Relaxed surfaces of Ca4Sb2Te (I-42d)

Miller indices refer to the conventional cell with roughly a = 9.4 Å, c = 9.4 Å. A slab's termination, or an adsorbate's site, needn't be the most stable one. Unless it was free, the lattice is the bulk crystal's, which may come from another functional.

A (001) slab (48 Ca, 24 Sb and 12 Te atoms), relaxed in r2SCAN+rVV10 with the first 30 atoms held:
84
Lattice="9.4415 0 0 0 18.883 0 0 0 29.1697" pbc="T T F"
Te 4.721 4.721 12.227
Te 4.721 14.162 12.227
Ca 4.011 1.65 12.769
Ca 5.43 7.792 12.769
Ca 4.011 11.091 12.769
Ca 5.43 17.233 12.769
Sb 7.081 1.24 13.406
Sb 2.36 8.202 13.406
Sb 7.081 10.681 13.406
Sb 2.36 17.643 13.406
Ca 0.709 1.65 14.042
Ca 8.732 7.792 14.042
Ca 0.709 11.091 14.042
Ca 8.732 17.233 14.042
Te 0 4.721 14.585
Te 0 14.162 14.585
Ca 6.37 4.011 15.128
Ca 3.071 5.43 15.128
Ca 6.37 13.453 15.128
Ca 3.071 14.872 15.128
Sb 3.481 2.36 15.764
Sb 5.96 7.081 15.764
Sb 3.481 11.802 15.764
Sb 5.96 16.523 15.764
Ca 6.37 0.709 16.4
Ca 3.071 8.732 16.4
Ca 6.37 10.151 16.4
Ca 3.071 18.174 16.4
Te 0 0 16.943
Te 0 9.441 16.943
Te 0.01 0.003 7.613
Ca 0.458 2.89 8.181
Ca 8.981 15.996 8.185
Ca 8.862 6.192 8.277
Ca 0.579 12.696 8.28
Sb 6.966 3.796 8.541
Sb 2.368 5.699 8.533
Sb 7.076 13.184 8.552
Sb 2.469 15.093 8.564
Ca 4.054 3.035 9.38
Ca 5.302 6.368 9.414
Ca 4.137 12.52 9.428
Ca 5.385 15.842 9.398
Te 4.718 0.007 9.941
Te 4.726 9.435 9.899
Ca 7.723 0.662 10.203
Ca 1.716 18.211 10.221
Ca 1.79 8.629 10.401
Ca 7.66 10.26 10.409
Sb 8.236 7.211 11.005
Sb 1.211 11.655 10.995
Sb 1.226 2.35 11.089
Sb 8.209 16.548 11.083
Ca 7.776 3.994 11.616
Ca 1.669 5.377 11.646
Ca 7.779 13.516 11.682
Ca 1.656 14.88 11.652
Ca 0.642 3.035 17.501
Ca 8.802 6.398 17.503
Ca 0.712 12.524 17.553
Ca 8.723 15.811 17.554
Sb 7.052 12.916 18.069
Sb 2.382 15.399 18.071
Sb 6.957 3.524 18.174
Sb 2.487 5.927 18.171
Ca 3.923 2.916 18.748
Ca 5.523 6.523 18.753
Ca 4.042 12.469 18.965
Ca 5.39 15.859 18.953
Te 4.762 0.02 19.264
Te 4.679 9.422 19.254
Ca 7.831 0.521 19.759
Ca 1.61 8.919 19.762
Ca 7.716 10.146 19.782
Ca 1.722 18.181 19.774
Sb 1.035 2.358 20.617
Sb 8.407 7.086 20.615
Sb 0.831 11.727 20.654
Sb 8.611 16.598 20.659
Ca 7.895 4.112 20.91
Ca 1.547 5.329 20.905
Ca 7.667 13.713 20.989
Ca 1.772 14.616 20.993
Te 4.721 14.163 21.535
